Relaxed structures: AlAs0.75Sb0.25/Al0.6875Ga0.3125As on GaAs(001)

Each layer is strained to the substrate's lattice, and an alloy is one quasirandom cell.

A superlattice of the two layers (Al42As42Ga6Sb6), relaxed in r2SCAN:
96
Lattice="7.9917 0 0 0 7.9917 0 0 0 34.7697" pbc="T T T"
Al 0.081 3.973 0.665
Al 3.908 3.997 0.704
Al 4.002 0.004 0.798
Al 7.987 0.028 0.762
As 1.98 0.024 2.187
As 6.015 0.034 2.234
As 1.976 3.97 2.184
Sb 6.01 3.978 2.238
Al 1.915 5.994 3.559
Al 1.99 1.994 3.655
Al 6.111 6.102 3.723
Al 5.998 1.908 3.815
As 0.058 1.984 5.169
As 3.935 1.98 5.161
As 0.078 6.01 5.166
Sb 3.954 6.004 5.164
Al 0.118 0.003 6.609
Al 0.1 3.995 6.591
Al 3.872 0.097 6.699
Al 3.889 3.892 6.68
As 1.97 0.015 8.186
Sb 6.012 0.013 8.175
As 1.972 3.983 8.181
Sb 6.012 3.983 8.177
Al 1.981 1.986 9.622
Al 1.994 6.008 9.605
Al 6.005 1.998 9.837
Al 5.989 5.994 9.818
As 0.066 1.98 11.137
As 3.928 1.98 11.139
As 0.062 6.015 11.14
As 3.926 6.015 11.139
Al 0.117 3.983 12.511
Al 3.868 3.998 12.53
Al 0.032 0.019 12.592
Al 3.963 0.002 12.612
As 6.009 0.033 14.005
Sb 6 3.98 14.022
As 1.983 0.021 14.063
As 1.98 3.972 14.071
Al 1.903 5.998 15.44
Al 1.995 1.988 15.538
Al 6.111 6.109 15.502
Al 5.993 1.902 15.597
As 0.014 1.978 16.993
As 3.98 1.974 17
As 0.027 6.014 17.003
Sb 3.99 6 16.986
Al 0.021 0.008 18.447
Al 7.99 3.987 18.41
Ga 3.975 0.071 18.527
Al 4.001 3.891 18.505
As 1.974 0.017 19.928
As 6.017 0.017 19.888
As 1.975 3.975 19.88
As 6.021 3.973 19.882
Al 1.977 2.007 21.338
Al 6.017 1.997 21.327
Al 1.997 5.982 21.301
Al 5.996 5.99 21.289
As 4 1.996 22.726
As 4 5.992 22.715
As 7.988 5.992 22.722
As 7.99 1.998 22.768
Al 3.996 7.986 24.147
Al 0 4.006 24.158
Ga 3.999 3.998 24.151
Al 0.001 7.98 24.16
As 2 3.996 25.572
As 5.994 3.999 25.572
As 2.002 7.99 25.569
As 5.991 7.988 25.569
Al 2 1.995 26.989
Ga 5.991 1.999 26.99
Ga 2.002 5.994 26.992
Ga 5.991 5.993 26.992
As 0.001 2.004 28.408
As 3.995 2.005 28.41
As 3.998 5.987 28.41
As 7.99 5.989 28.41
Al 7.982 0.001 29.813
Al 0 3.996 29.835
Al 3.998 3.997 29.836
Ga 4.004 7.99 29.815
As 1.997 7.989 31.212
As 5.994 7.988 31.25
As 2.001 4.002 31.257
As 5.992 4.003 31.258
Al 2.011 1.975 32.641
Al 5.983 1.997 32.664
Al 2 6.02 32.658
Al 5.991 5.998 32.683
As 0.012 1.972 34.043
As 3.985 1.975 34.092
As 0.011 6.022 34.091
As 3.984 6.021 34.099
